Relaxed point defects in Zn2OSe (I-42d)

Each is one defect in a periodic cell, named by the atoms that it adds and removes. Nearby atoms may have rearranged, and its site needn't be the most stable one. Unless it was free, the lattice is the bulk crystal's, which may come from another functional.

One Zn vacancy (O16Se16Zn31), relaxed in r2SCAN:
63
Lattice="-10.1835 0 0 0 -10.1835 0 15.2753 15.2753 10.1286" pbc="T T T"
O 0.015 -5.092 0.024
Se -7.605 -2.511 0.027
O -5.019 -0.028 0.013
Se -2.574 -2.564 0.065
Se -7.719 -8.134 0.355
Zn -6.014 -6.468 1.204
Zn -0.804 -1.189 1.22
Zn -0.804 -6.448 1.312
Zn -4.287 -3.819 1.266
Zn 0.934 -3.819 1.266
Zn -6.014 -1.17 1.328
Zn -4.119 1.273 1.266
Se 2.465 0.496 2.178
Se -2.574 -5.074 2.467
Se 2.579 -5.127 2.505
O -5.154 -2.51 2.539
O 0.015 -2.546 2.508
Se -2.5 -0.02 2.54
O -5.019 2.574 2.519
O -0.067 2.738 2.745
Zn -1.343 -3.458 3.734
Zn 3.828 -3.492 3.808
Zn -3.82 -1.649 3.764
Zn -1.239 1.657 3.761
Zn 3.836 1.754 3.762
Zn -3.766 3.478 3.785
Zn 1.277 3.487 3.86
Zn 1.109 -1.891 3.958
O -2.542 -2.515 5.046
Se 0.103 -0.008 5.025
Se 5.002 -0.021 4.965
O -2.542 2.526 5.061
O 2.581 2.583 5.093
Se 5.124 5.096 5.103
Se -0.004 5.197 5.081
O 2.551 7.626 5.085
Zn 6.695 1.254 6.235
Zn 1.722 1.273 6.336
Zn 8.565 3.805 6.285
Zn 6.814 6.365 6.325
Zn 8.572 8.926 6.293
Zn 3.473 3.832 6.375
Zn 1.603 6.383 6.425
Zn 3.481 8.895 6.368
Se 5.088 2.441 7.58
Se 10.216 2.542 7.558
O 2.549 5.112 7.6
O 7.673 5.055 7.568
Se 5.194 7.646 7.636
O 2.549 10.153 7.615
O 7.643 10.195 7.576
Se 10.093 7.658 7.696
Zn 6.2 9.529 8.703
Zn 6.369 4.151 8.801
Zn 11.509 4.16 8.876
Zn 8.928 5.883 8.899
Zn 3.853 5.981 8.9
Zn 11.456 9.287 8.897
Zn 3.749 11.095 8.927
Zn 8.92 11.129 8.853
O 5.025 4.9 9.916
Se 12.775 7.658 10.121
O 10.121 10.148 10.122
